Relaxed structures from a DFT study of O on As's site in free-standing monolayer arsenene (buckled honeycomb)

They can include metastable forms and reference structures, such as a clean host or a free molecule. Learned potentials proposed many of the starting structures, and made any amorphous part.

A slab (As71O, charge +2, net moment 1 μB), relaxed in r2SCAN+rVV10:
72
Lattice="21.371 0 0 -10.6855 18.5078 0 0 0 17" pbc="T T F"
As 14.224 -0.002 7.628
As 17.806 0.02 7.635
As 8.833 3.11 7.636
As 12.431 3.098 7.564
As 16.002 3.106 7.596
As 19.544 3.133 7.614
As 14.222 6.19 7.628
As 17.787 6.191 7.639
As -0.052 18.473 7.589
As 0.121 0.244 7.659
As 1.69 2.9 7.702
As 0.019 6.183 7.658
As 7.092 6.191 7.731
As 10.639 6.178 7.655
As -1.757 9.244 7.699
As 1.82 9.241 7.743
As -5.338 9.264 7.714
As 8.915 9.31 7.682
As 12.46 9.26 7.674
As 0.034 12.328 7.744
As 3.605 12.343 7.747
As 7.168 12.399 7.731
As 10.743 12.422 7.679
As 1.814 15.411 7.698
As 5.407 15.439 7.698
As -8.784 15.532 7.677
As 9.02 15.572 7.718
As -6.483 18.385 7.677
As 3.508 6.053 7.801
As 5.333 9.238 7.766
As -7.079 12.319 7.752
As -3.523 12.297 7.796
As -1.77 15.408 7.793
As 5.35 3.042 7.9
As -5.217 15.246 7.864
As -3.835 18.34 7.902
O 1.383 1.274 8.542
As 8.899 1.057 8.972
As 12.402 1.062 8.973
As 15.99 1.061 9.003
As 19.558 1.09 9.011
As -0.052 4.119 9.02
As 10.67 4.082 9.005
As 14.197 4.105 8.98
As 17.748 4.129 9.012
As -1.799 7.166 9.048
As 12.424 7.179 9.038
As 1.737 7.178 9.127
As 8.891 7.243 9.07
As 15.989 7.175 9.05
As -3.539 10.215 9.13
As 14.21 10.243 9.106
As 0.006 10.254 9.11
As 7.146 10.309 9.105
As 10.695 10.34 9.061
As 1.807 13.373 9.119
As 5.375 13.403 9.122
As 8.979 13.465 9.082
As 12.51 13.455 9.075
As -6.98 16.462 9.12
As 0.044 16.482 9.08
As 3.59 16.474 9.053
As 7.162 16.516 9.08
As 10.843 16.655 9.071
As 3.431 3.96 9.195
As 7.154 4.163 9.152
As 5.307 7.153 9.151
As 3.567 10.29 9.15
As -5.322 13.213 9.238
As -1.739 13.334 9.163
As -3.533 16.324 9.292
As 5.303 1.107 9.436

A slab (As71O, charge +1), relaxed in r2SCAN+rVV10:
72
Lattice="21.371 0 0 -10.6855 18.5078 0 0 0 17" pbc="T T F"
As 0.147 0.082 7.725
As 3.411 0.083 7.72
As 1.78 2.91 7.72
As 5.352 3.089 7.74
As 8.895 3.076 7.744
As 12.466 3.071 7.739
As 19.579 3.087 7.746
As -3.552 6.162 7.748
As 7.113 6.164 7.749
As 10.677 6.164 7.722
As 14.254 6.163 7.722
As -5.333 9.258 7.742
As 8.893 9.259 7.748
As 12.465 9.261 7.725
As 12.464 15.409 7.75
As 16.037 3.075 7.75
As 0.061 6.122 7.802
As 3.501 6.123 7.803
As -1.75 9.242 7.827
As 5.312 9.244 7.833
As -7.124 12.347 7.752
As 10.683 12.348 7.758
As -3.556 12.367 7.826
As 7.116 12.368 7.839
As -5.353 15.496 7.801
As 8.912 15.495 7.814
As -3.632 18.475 7.797
As -0.023 18.484 7.822
As 3.586 18.483 7.828
As 7.193 18.474 7.809
As 1.781 9.249 7.876
As 0.003 12.337 7.896
As 3.56 12.338 7.903
As -1.784 15.422 7.868
As 1.782 15.417 7.894
As 5.346 15.421 7.882
O 1.78 1.026 8.48
As 5.224 1.053 9.128
As 19.709 1.054 9.138
As 0.036 3.994 9.133
As 3.526 3.993 9.13
As 7.127 4.112 9.125
As 10.685 4.111 9.105
As 14.245 4.112 9.107
As 17.805 4.113 9.13
As 8.906 7.193 9.11
As 12.466 7.194 9.087
As 16.026 7.195 9.107
As 10.687 10.277 9.115
As 14.247 10.278 9.11
As 12.467 13.36 9.135
As -7.206 16.54 9.133
As 10.769 16.54 9.14
As 8.851 1.049 9.151
As 12.465 1.05 9.161
As 16.08 1.05 9.16
As -1.775 7.138 9.156
As 5.336 7.136 9.159
As 1.78 7.164 9.224
As -3.583 10.268 9.163
As 7.144 10.267 9.172
As -5.389 13.399 9.157
As -1.801 13.367 9.248
As 8.951 13.399 9.169
As -3.588 16.465 9.218
As -0.012 16.465 9.245
As 7.149 16.465 9.233
As -0.009 10.263 9.251
As 3.569 10.262 9.257
As 1.779 13.366 9.28
As 5.36 13.366 9.261
As 3.57 16.465 9.253

A slab (As71O, net moment 1 μB), relaxed in r2SCAN+rVV10:
72
Lattice="21.371 0 0 -10.6855 18.5078 0 0 0 17" pbc="T T F"
As -6.896 18.379 7.601
As -5.295 15.385 7.822
As -3.506 18.487 7.826
As 14.264 0.004 7.93
As 5.309 3.073 7.878
As 8.892 3.078 7.908
As 12.448 3.094 7.929
As 12.447 9.269 7.947
As 16.014 9.265 7.937
As -3.541 12.317 7.896
As 0.034 12.309 7.941
As -7.121 12.351 7.9
As 10.687 12.366 7.945
As -1.737 15.396 7.866
As 1.82 15.405 7.928
As -8.909 15.459 7.86
As 0.026 18.501 7.888
As 17.809 0.011 7.957
As 0.091 0.236 7.963
As 1.623 2.893 7.976
As 16 3.11 7.957
As 19.524 3.127 7.983
As 3.48 6.054 8.031
As -0.009 6.166 7.986
As 7.098 6.153 7.963
As 10.661 6.178 7.951
As 14.222 6.185 7.955
As 17.777 6.185 7.97
As -1.774 9.236 7.955
As 1.801 9.216 8.014
As 5.321 9.218 8.022
As 8.892 9.259 7.974
As 3.593 12.317 8.002
As 7.142 12.371 8.008
As 5.383 15.422 7.986
As 8.966 15.55 8.002
O 1.324 1.291 8.861
As 5.324 0.957 9.14
As -7.074 16.5 9.131
As -3.539 16.437 9.2
As 8.923 1.006 9.253
As 12.466 1.025 9.284
As 16.022 1.046 9.315
As 19.573 1.06 9.331
As 3.49 3.909 9.334
As -0.039 4.106 9.348
As 7.09 4.065 9.285
As 10.656 4.105 9.299
As 14.209 4.123 9.319
As -1.803 7.193 9.341
As 8.882 7.191 9.335
As 12.44 7.213 9.321
As 15.997 7.225 9.327
As -3.562 10.286 9.299
As -0.003 10.268 9.338
As 10.681 10.308 9.327
As 14.237 10.313 9.297
As -5.318 13.363 9.251
As -1.767 13.36 9.266
As 1.79 13.364 9.326
As 8.96 13.44 9.342
As 12.489 13.421 9.268
As 0.015 16.444 9.259
As 3.575 16.462 9.313
As 10.823 16.614 9.312
As 17.75 4.143 9.354
As 5.31 7.114 9.364
As 1.752 7.161 9.399
As 3.562 10.269 9.394
As 7.132 10.28 9.364
As 5.357 13.378 9.378
As 7.14 16.495 9.366

A slab (As71O, net moment 1 μB), relaxed in r2SCAN+rVV10:
72
Lattice="21.371 0 0 -10.6855 18.5078 0 0 0 17" pbc="T T F"
As -6.892 18.371 7.628
As -5.291 15.382 7.847
As -3.503 18.479 7.847
As 14.269 -0.001 7.938
As 5.312 3.06 7.877
As 8.895 3.067 7.903
As 12.453 3.085 7.924
As 7.102 6.144 7.932
As 10.667 6.17 7.924
As 14.228 6.178 7.938
As -1.772 9.231 7.936
As 8.898 9.255 7.938
As 12.454 9.266 7.924
As 16.018 9.261 7.923
As -3.538 12.316 7.898
As 0.036 12.308 7.928
As -7.116 12.352 7.903
As 10.694 12.366 7.933
As -1.735 15.394 7.88
As 1.823 15.404 7.928
As -8.902 15.458 7.878
As 0.03 18.495 7.899
As 17.814 0.007 7.969
As 0.092 0.23 7.975
As 1.625 2.885 7.976
As 16.005 3.101 7.959
As 19.526 3.119 7.987
As 3.483 6.044 8.005
As -0.006 6.157 7.967
As 17.78 6.177 7.958
As 1.803 9.211 7.98
As 5.325 9.213 7.983
As 3.596 12.316 7.975
As 7.148 12.371 7.983
As 5.388 15.422 7.982
As 8.972 15.55 8.007
O 1.326 1.288 8.869
As 5.331 0.956 9.159
As -3.532 16.431 9.223
As -7.069 16.494 9.159
As 8.93 1.006 9.263
As 12.471 1.023 9.29
As 16.025 1.043 9.325
As 19.576 1.058 9.344
As 3.493 3.91 9.326
As -0.036 4.106 9.343
As 7.095 4.066 9.272
As 10.66 4.106 9.285
As 14.211 4.122 9.312
As 5.315 7.112 9.329
As -1.797 7.189 9.323
As 8.885 7.188 9.3
As 12.442 7.209 9.297
As 16 7.22 9.311
As -3.557 10.276 9.289
As 0.004 10.261 9.314
As 7.135 10.273 9.328
As 10.682 10.3 9.301
As 14.239 10.304 9.285
As -5.313 13.352 9.263
As -1.76 13.35 9.269
As 1.797 13.354 9.312
As 8.962 13.43 9.331
As 12.49 13.411 9.273
As 0.022 16.437 9.269
As 3.58 16.455 9.316
As 10.825 16.609 9.327
As 17.753 4.143 9.353
As 1.757 7.159 9.37
As 3.567 10.261 9.357
As 5.361 13.368 9.358
As 7.143 16.487 9.372

A slab (As71O, charge +1), relaxed in HSE06:
72
Lattice="21.3954 0 0 -10.6977 18.5289 0 0 0 17" pbc="T T F"
As 0.155 0.088 7.751
As 3.414 0.087 7.755
As 1.784 2.908 7.75
As 5.359 3.093 7.777
As 8.905 3.086 7.773
As 12.48 3.082 7.762
As 16.055 3.086 7.769
As 19.603 3.094 7.772
As 0.061 6.126 7.822
As 3.505 6.126 7.823
As -3.559 6.171 7.771
As 7.124 6.17 7.774
As 10.691 6.173 7.756
As 14.269 6.174 7.755
As -5.343 9.269 7.765
As -1.756 9.252 7.83
As 5.322 9.252 7.831
As 8.908 9.268 7.765
As 12.481 9.271 7.757
As -7.134 12.362 7.775
As -3.564 12.382 7.831
As 7.13 12.383 7.829
As 10.7 12.362 7.774
As 12.481 15.43 7.778
As -5.362 15.519 7.825
As 8.929 15.519 7.822
As -3.64 18.502 7.824
As -0.025 18.512 7.829
As 3.59 18.512 7.826
As 7.206 18.501 7.818
As 1.783 9.256 7.868
As 0 12.353 7.877
As 3.565 12.353 7.876
As -1.79 15.445 7.868
As 1.783 15.44 7.876
As 5.356 15.445 7.866
O 1.783 1.029 8.48
As 10.699 4.117 9.13
As 14.263 4.117 9.128
As 17.824 4.121 9.148
As 8.915 7.207 9.132
As 12.481 7.205 9.118
As 16.047 7.207 9.13
As 10.696 10.294 9.131
As 14.265 10.293 9.132
As 8.864 1.05 9.166
As 12.481 1.048 9.164
As 16.098 1.05 9.161
As 5.234 1.057 9.16
As 19.729 1.057 9.154
As 0.035 4.002 9.155
As 3.53 4.003 9.157
As 7.138 4.121 9.152
As -1.775 7.151 9.165
As 1.783 7.181 9.229
As 5.34 7.152 9.167
As -3.582 10.284 9.167
As -0.006 10.281 9.235
As 3.572 10.282 9.235
As 7.148 10.285 9.167
As -5.391 13.416 9.167
As -1.797 13.384 9.235
As 1.783 13.382 9.25
As 5.363 13.384 9.233
As 8.957 13.417 9.165
As 12.48 13.375 9.153
As -3.586 16.482 9.231
As -0.008 16.482 9.234
As 3.574 16.482 9.232
As 7.152 16.483 9.227
As -7.213 16.557 9.161
As 10.778 16.558 9.158

A slab (As71O, charge -1), relaxed in r2SCAN+rVV10:
72
Lattice="21.371 0 0 -10.6855 18.5078 0 0 0 17" pbc="T T F"
As -6.931 18.402 7.483
As 7.146 0.024 7.832
As -5.355 15.397 7.836
As 10.717 0.011 7.922
As 5.291 3.095 7.935
As -3.554 12.304 7.938
As -1.77 15.413 7.867
As 1.815 15.412 7.942
As 12.435 15.462 7.925
As 14.288 0.015 8.003
As 8.901 3.076 7.968
As 12.464 3.098 8.035
As 7.109 6.146 8.032
As -1.774 9.212 8.033
As 8.909 9.251 8.043
As -7.115 12.345 7.971
As 0.025 12.308 7.956
As 3.595 12.315 8.015
As 7.155 12.367 8.045
As 10.702 12.361 8.023
As 5.393 15.43 8.035
As 17.831 0.021 8.085
As 16.016 3.111 8.11
As 3.471 6.039 8.123
As -0.007 6.141 8.116
As 10.679 6.177 8.055
As 14.233 6.18 8.105
As 17.784 6.172 8.127
As 1.799 9.202 8.064
As 5.33 9.209 8.057
As 12.459 9.255 8.057
As 16.018 9.251 8.052
As 8.971 15.561 8.096
As 0.147 0.234 8.154
As 1.651 2.843 8.169
As 19.551 3.111 8.168
As 5.24 0.93 9.092
As -7.095 16.594 9.092
O 1.231 1.341 9.163
As -3.581 16.464 9.183
As 8.926 0.994 9.287
As 12.466 1.004 9.348
As 7.092 4.049 9.34
As -5.304 13.37 9.293
As -1.775 13.378 9.272
As 1.786 13.366 9.328
As 12.504 13.429 9.334
As -0.006 16.443 9.261
As 3.564 16.45 9.347
As 16.023 1.025 9.431
As 10.647 4.091 9.384
As 5.316 7.123 9.417
As 8.881 7.189 9.41
As 12.438 7.213 9.446
As -3.545 10.299 9.371
As 0.003 10.283 9.374
As 3.568 10.275 9.414
As 7.13 10.28 9.4
As 10.681 10.309 9.407
As 14.244 10.328 9.392
As 5.355 13.37 9.398
As 8.955 13.428 9.4
As 10.828 16.575 9.431
As 19.59 1.035 9.495
As 3.525 3.919 9.453
As -0.009 4.102 9.513
As 14.207 4.111 9.456
As 17.765 4.134 9.517
As -1.783 7.203 9.46
As 1.76 7.175 9.487
As 16.006 7.232 9.469
As 7.131 16.48 9.454

A slab (As71O, charge -1, net moment 2 μB), relaxed in r2SCAN+rVV10:
72
Lattice="21.371 0 0 -10.6855 18.5078 0 0 0 17" pbc="T T F"
As -6.859 18.356 7.594
As 5.294 3.077 7.886
As 8.888 3.081 7.937
As 7.088 6.162 7.947
As 8.886 9.266 7.946
As -3.547 12.329 7.929
As 0.023 12.316 7.946
As -7.129 12.357 7.938
As 10.675 12.376 7.949
As -5.302 15.391 7.878
As -1.748 15.406 7.915
As 1.814 15.417 7.949
As -8.921 15.471 7.888
As -3.512 18.49 7.878
As 0.017 18.501 7.932
As 14.264 0.016 7.963
As 17.819 0.019 8
As 0.08 0.21 7.966
As 1.639 2.912 7.965
As 12.448 3.104 7.98
As 15.998 3.112 8.021
As 19.526 3.122 8.028
As 3.477 6.046 8.014
As -0.011 6.152 7.996
As 10.668 6.181 7.973
As 14.215 6.189 8.018
As 17.771 6.183 8.019
As -1.786 9.233 7.959
As 1.796 9.205 7.987
As 5.322 9.206 7.966
As 12.448 9.265 7.973
As 16.003 9.262 7.978
As 3.591 12.323 7.973
As 7.156 12.383 7.968
As 5.394 15.436 7.991
As 8.97 15.561 8.018
O 1.343 1.282 8.813
As 5.302 0.974 9.163
As -7.095 16.516 9.164
As 8.919 1.019 9.294
As 12.466 1.023 9.319
As 3.466 3.918 9.328
As 7.071 4.084 9.285
As 10.645 4.118 9.33
As 5.301 7.149 9.329
As 8.856 7.21 9.32
As -3.556 10.287 9.315
As -0.004 10.265 9.325
As 3.57 10.261 9.342
As 7.112 10.289 9.31
As 10.652 10.319 9.321
As 14.224 10.316 9.329
As -5.327 13.361 9.293
As -1.769 13.356 9.293
As 1.797 13.358 9.319
As 5.366 13.372 9.345
As 8.927 13.429 9.333
As 12.466 13.429 9.287
As -3.547 16.444 9.253
As 0.016 16.448 9.295
As 3.575 16.464 9.329
As 10.808 16.634 9.331
As 16.013 1.046 9.366
As 19.59 1.049 9.364
As -0.017 4.106 9.362
As 14.201 4.122 9.377
As 17.76 4.143 9.406
As -1.802 7.204 9.362
As 1.759 7.162 9.383
As 12.425 7.223 9.363
As 15.999 7.235 9.376
As 7.145 16.49 9.388

A slab (As71O, charge -2, net moment 1 μB), relaxed in r2SCAN+rVV10:
72
Lattice="21.371 0 0 -10.6855 18.5078 0 0 0 17" pbc="T T F"
As 10.58 18.45 7.269
As -7.019 18.45 7.269
As -3.586 12.317 7.443
As -0.01 12.33 7.405
As 3.571 12.33 7.405
As 7.147 12.316 7.443
As -5.38 15.422 7.427
As 1.781 15.441 7.376
As 8.94 15.422 7.427
As 12.466 15.411 7.367
As -1.823 15.457 7.398
As 5.384 15.458 7.399
As 10.65 0.033 7.46
As 14.282 0.033 7.46
As 7.019 0.079 7.534
As 17.913 0.079 7.534
As -1.785 9.219 7.53
As 5.346 9.218 7.531
As 10.683 12.309 7.484
As 14.249 12.309 7.484
As 8.885 3.092 7.605
As 12.466 3.106 7.569
As 16.047 3.092 7.605
As 10.678 6.162 7.635
As 14.254 6.162 7.635
As 1.781 9.203 7.566
As 8.903 9.219 7.573
As 12.466 9.218 7.58
As 16.028 9.219 7.573
As -3.533 6.128 7.686
As 7.094 6.128 7.687
As -1.665 3.141 7.785
As 5.226 3.141 7.786
As 0.042 6.106 7.793
As 3.518 6.104 7.794
As 1.779 2.681 8.46
As 1.78 13.386 8.738
As -7.168 16.517 8.716
As 10.729 16.517 8.716
As 12.466 0.993 8.84
As -0.011 10.323 8.843
As 3.572 10.323 8.843
As -5.337 13.357 8.819
As -1.791 13.39 8.753
As 5.352 13.39 8.754
As 8.898 13.357 8.82
As 12.466 13.399 8.797
As -0.009 16.444 8.756
As 3.57 16.445 8.756
As -3.608 16.462 8.791
As 7.169 16.463 8.792
As 5.156 0.951 8.921
As 8.905 1.003 8.903
As 16.027 1.003 8.903
As 19.777 0.951 8.921
As -3.545 10.307 8.869
As 7.106 10.307 8.869
As 10.684 10.295 8.906
As 14.248 10.295 8.906
As 10.682 4.083 8.967
As 14.25 4.083 8.967
As -1.767 7.235 9.012
As 5.328 7.235 9.013
As 8.896 7.199 8.995
As 12.466 7.195 8.987
As 16.036 7.199 8.995
As 7.128 4.064 9.051
As 17.804 4.064 9.05
As 1.78 7.264 9.095
As -0.093 4.208 9.344
As 3.654 4.206 9.346
O 1.774 1.603 9.731

A slab (As71O, charge -2, net moment 1 μB), relaxed in r2SCAN+rVV10:
72
Lattice="21.371 0 0 -10.6855 18.5078 0 0 0 17" pbc="T T F"
As -6.911 18.385 7.478
As 7.145 0.032 7.848
As -1.76 15.409 7.847
As 10.719 0.024 7.938
As -3.568 12.296 7.945
As 0.032 12.316 7.941
As -5.362 15.387 7.851
As 1.816 15.404 7.937
As 14.288 0.015 8.013
As 5.286 3.107 7.96
As 8.908 3.071 8.005
As -1.775 9.21 8.022
As -7.111 12.341 8.009
As 12.419 15.46 7.959
As 17.84 0.025 8.099
As 12.449 3.093 8.067
As 16.014 3.118 8.113
As 3.493 6.027 8.126
As -0.007 6.13 8.105
As 7.096 6.144 8.075
As 10.668 6.177 8.101
As 14.229 6.18 8.119
As 17.773 6.165 8.117
As 1.817 9.206 8.07
As 5.348 9.226 8.131
As 8.893 9.26 8.126
As 12.451 9.265 8.103
As 16.013 9.265 8.074
As 3.622 12.302 8.058
As 7.151 12.344 8.129
As 10.694 12.373 8.075
As 5.402 15.413 8.063
As 8.993 15.551 8.121
As 0.148 0.238 8.201
As 1.649 2.837 8.203
As 19.559 3.102 8.178
As 5.235 0.928 9.101
As -7.093 16.596 9.101
O 1.243 1.338 9.199
As -0.006 16.423 9.248
As -3.574 16.458 9.171
As 8.933 0.992 9.313
As -5.299 13.36 9.319
As -1.761 13.386 9.253
As 1.768 13.375 9.334
As 3.565 16.447 9.349
As 12.465 0.997 9.364
As 16.023 1.027 9.435
As 7.074 4.051 9.374
As 10.644 4.086 9.424
As -1.783 7.201 9.442
As -3.536 10.298 9.373
As 0.004 10.282 9.357
As 14.248 10.331 9.429
As 12.494 13.441 9.375
As 19.583 1.041 9.519
As 3.533 3.943 9.473
As -0.016 4.11 9.522
As 14.218 4.119 9.467
As 17.75 4.145 9.52
As 5.294 7.095 9.457
As 1.76 7.168 9.47
As 8.869 7.181 9.463
As 12.438 7.213 9.475
As 16.007 7.218 9.472
As 3.563 10.271 9.458
As 7.116 10.285 9.495
As 10.68 10.319 9.464
As 5.353 13.371 9.455
As 8.969 13.458 9.454
As 7.138 16.482 9.463
As 10.815 16.561 9.47

A slab (As71O, charge +1), relaxed in HSE06:
72
Lattice="21.3954 0 0 -10.6977 18.5289 0 0 0 17" pbc="T T F"
As 12.424 3.111 7.445
As 16.013 3.112 7.496
As -0.081 18.469 7.497
As 3.521 18.507 7.509
As 17.815 0.004 7.562
As 8.808 3.133 7.6
As 19.561 3.139 7.608
As 10.629 6.205 7.629
As 14.223 6.219 7.583
As 17.796 6.211 7.64
As 5.394 15.437 7.649
As 0.102 0.234 7.661
As 1.662 2.912 7.741
As 0.008 6.178 7.723
As 8.909 9.326 7.722
As 12.458 9.293 7.711
As 10.744 12.442 7.744
As 1.784 15.406 7.662
As 9.022 15.576 7.726
As 7.08 6.199 7.773
As -1.781 9.25 7.772
As 1.797 9.24 7.807
As 5.321 9.242 7.812
As -5.364 9.295 7.773
As -0.002 12.327 7.803
As 3.579 12.34 7.759
As 7.161 12.405 7.751
As -8.792 15.553 7.753
As -6.451 18.413 7.768
As 3.499 6.063 7.867
As -7.105 12.349 7.856
As -3.559 12.31 7.911
As -1.815 15.411 7.866
As 5.346 3.023 7.988
As -5.229 15.255 8
As -3.866 18.332 8.07
O 1.371 1.264 8.519
As 12.407 1.068 8.827
As 8.939 1.066 8.906
As 15.986 1.061 8.87
As 10.698 4.084 8.913
As 14.205 4.101 8.856
As 17.741 4.122 8.947
As 19.551 1.079 8.961
As 12.441 7.18 9.001
As 15.994 7.172 9.028
As 0.052 16.525 9.034
As 3.58 16.508 8.958
As 7.143 16.546 9.017
As -0.074 4.1 9.055
As -1.818 7.156 9.076
As 8.912 7.247 9.071
As 7.146 10.326 9.124
As 10.702 10.352 9.091
As 1.802 13.4 9.113
As 5.363 13.429 9.093
As 8.967 13.49 9.098
As 12.508 13.484 9.144
As 10.833 16.686 9.078
As 3.42 3.96 9.236
As 7.186 4.165 9.171
As 1.731 7.177 9.182
As 5.312 7.164 9.193
As -3.553 10.21 9.198
As -0.002 10.26 9.164
As 3.563 10.306 9.174
As 14.216 10.252 9.156
As -1.742 13.347 9.234
As -6.998 16.496 9.202
As -5.346 13.218 9.352
As -3.526 16.309 9.419
As 5.307 1.116 9.555

A slab (As71O, net moment 1 μB), relaxed in HSE06:
72
Lattice="21.3954 0 0 -10.6977 18.5289 0 0 0 17" pbc="T T F"
As -6.861 18.374 7.597
As 5.31 3.071 7.879
As 8.903 3.077 7.93
As -3.545 12.329 7.936
As -7.129 12.37 7.931
As -5.294 15.394 7.856
As -1.738 15.415 7.909
As -8.92 15.485 7.881
As -3.497 18.505 7.855
As 0.031 18.523 7.936
As 14.278 0.009 7.986
As 17.819 0.018 8.006
As 0.065 0.249 7.989
As 1.601 2.906 7.989
As 12.461 3.097 7.977
As 16.011 3.116 8.016
As 19.532 3.135 8.031
As 3.478 6.06 8.025
As -0.021 6.176 8.005
As 7.104 6.159 7.954
As 10.674 6.185 7.967
As 14.236 6.193 7.998
As 17.788 6.194 8.016
As -1.784 9.248 7.985
As 1.795 9.23 8.018
As 5.322 9.232 8.011
As 8.901 9.273 7.969
As 12.462 9.282 7.968
As 16.029 9.278 7.977
As 0.03 12.327 7.97
As 3.592 12.338 8.014
As 7.147 12.393 8.012
As 10.699 12.386 7.955
As 1.82 15.428 7.97
As 5.385 15.448 8.02
As 8.971 15.575 8.027
O 1.307 1.303 8.849
As 5.339 0.959 9.147
As -7.076 16.516 9.147
As -3.544 16.458 9.231
As 8.933 1.012 9.283
As 12.477 1.03 9.332
As 3.487 3.916 9.327
As 7.088 4.075 9.28
As 10.658 4.117 9.322
As 5.312 7.125 9.345
As 8.883 7.204 9.326
As 12.444 7.228 9.342
As -3.567 10.297 9.333
As 7.135 10.292 9.35
As 10.684 10.323 9.327
As 14.244 10.33 9.323
As -5.324 13.376 9.284
As -1.769 13.374 9.3
As 1.793 13.376 9.348
As 12.496 13.442 9.282
As 8.967 13.455 9.347
As 0.014 16.463 9.3
As 10.832 16.64 9.328
As 16.036 1.049 9.369
As 19.585 1.067 9.374
As -0.046 4.123 9.373
As 14.216 4.135 9.366
As 17.764 4.156 9.403
As -1.805 7.205 9.368
As 1.754 7.171 9.396
As 16.008 7.239 9.366
As -0.001 10.278 9.352
As 3.566 10.279 9.386
As 5.362 13.39 9.387
As 3.578 16.479 9.353
As 7.147 16.512 9.397

A slab (As71O, net moment 1 μB), relaxed in HSE06:
72
Lattice="21.3954 0 0 -10.6977 18.5289 0 0 0 17" pbc="T T F"
As -6.853 18.368 7.567
As -5.285 15.385 7.829
As -3.486 18.502 7.828
As 5.316 3.07 7.863
As 8.914 3.077 7.928
As -3.537 12.318 7.928
As -7.122 12.359 7.929
As -1.727 15.408 7.885
As -8.915 15.478 7.864
As 0.044 18.521 7.926
As 14.288 0.008 7.994
As 17.826 0.017 8.016
As 0.069 0.248 7.984
As 1.603 2.905 7.984
As 12.471 3.096 7.997
As 16.018 3.114 8.046
As 3.485 6.058 8.023
As -0.016 6.172 8.017
As 7.115 6.157 7.958
As 10.686 6.181 7.99
As 14.245 6.187 8.035
As 17.793 6.189 8.047
As -1.778 9.239 7.996
As 1.802 9.224 8.018
As 5.332 9.226 8.013
As 8.912 9.267 7.982
As 12.471 9.273 7.991
As 16.035 9.269 7.999
As 0.039 12.319 7.959
As 3.602 12.332 8.007
As 7.157 12.387 8.013
As 10.706 12.377 7.959
As 1.832 15.424 7.958
As 5.394 15.444 8.017
As 8.978 15.57 8.023
As 19.534 3.134 8.05
O 1.316 1.299 8.841
As 5.346 0.951 9.119
As -7.065 16.512 9.119
As -3.536 16.453 9.201
As 8.938 1.003 9.268
As 12.482 1.02 9.34
As 3.496 3.909 9.317
As 7.092 4.066 9.275
As 10.66 4.109 9.337
As 5.319 7.119 9.347
As 8.887 7.198 9.341
As -3.557 10.298 9.341
As 10.69 10.322 9.342
As 14.252 10.331 9.339
As -5.315 13.376 9.269
As -1.76 13.372 9.283
As 1.801 13.372 9.337
As 12.505 13.443 9.276
As 8.975 13.452 9.347
As 0.02 16.456 9.282
As 10.843 16.636 9.317
As 16.044 1.04 9.387
As 19.596 1.059 9.383
As -0.034 4.117 9.384
As 14.221 4.127 9.399
As 17.772 4.15 9.433
As -1.793 7.202 9.388
As 1.765 7.168 9.399
As 12.449 7.224 9.373
As 16.017 7.238 9.4
As 0.009 10.277 9.352
As 3.574 10.275 9.384
As 7.141 10.289 9.355
As 5.369 13.385 9.383
As 3.585 16.471 9.351
As 7.156 16.505 9.398

A slab (As71O, charge -1), relaxed in HSE06:
72
Lattice="21.3954 0 0 -10.6977 18.5289 0 0 0 17" pbc="T T F"
As -6.895 18.393 7.504
As 7.139 0.035 7.84
As -5.375 15.418 7.838
As -1.781 15.441 7.816
As 10.729 0.016 7.879
As -3.563 12.319 7.877
As 0.031 12.327 7.903
As 1.821 15.428 7.905
As 14.307 0.012 7.964
As 5.29 3.097 7.993
As 8.895 3.085 7.983
As 12.462 3.106 7.999
As 17.8 6.181 8.049
As -1.772 9.221 7.961
As 16.022 9.272 7.996
As 3.613 12.326 8.029
As -7.138 12.371 7.98
As 12.444 15.488 7.992
As 17.855 0.011 8.08
As 16.027 3.112 8.051
As 19.57 3.113 8.135
As 0.003 6.149 8.078
As 7.113 6.153 8.096
As 10.677 6.192 8.074
As 14.235 6.192 8.057
As 1.812 9.214 8.053
As 5.343 9.217 8.12
As 8.912 9.266 8.112
As 12.456 9.274 8.072
As 7.17 12.382 8.12
As 10.709 12.38 8.094
As 5.407 15.441 8.055
As 0.144 0.238 8.2
As 1.649 2.844 8.199
As 3.486 6.044 8.166
As 8.99 15.577 8.166
As 5.257 0.922 9.13
As -7.084 16.603 9.13
O 1.221 1.355 9.185
As -1.78 13.394 9.202
As -3.581 16.479 9.158
As -0.009 16.462 9.204
As 8.954 0.987 9.271
As 12.481 1.005 9.298
As -3.545 10.306 9.294
As -0.011 10.299 9.316
As -5.292 13.369 9.268
As 1.777 13.386 9.294
As 3.556 16.478 9.319
As 16.035 1.037 9.388
As 7.103 4.047 9.385
As 10.663 4.092 9.376
As 14.223 4.118 9.397
As 17.77 4.153 9.449
As -1.795 7.213 9.385
As 12.463 7.216 9.435
As 16.026 7.242 9.395
As 3.555 10.29 9.433
As 14.269 10.337 9.373
As 5.347 13.393 9.433
As 12.528 13.442 9.382
As 19.59 1.056 9.49
As 3.515 3.925 9.496
As -0.034 4.124 9.489
As 5.316 7.128 9.475
As 1.743 7.19 9.477
As 8.897 7.193 9.46
As 7.134 10.293 9.471
As 10.701 10.316 9.459
As 8.967 13.449 9.474
As 7.126 16.513 9.479
As 10.84 16.61 9.496
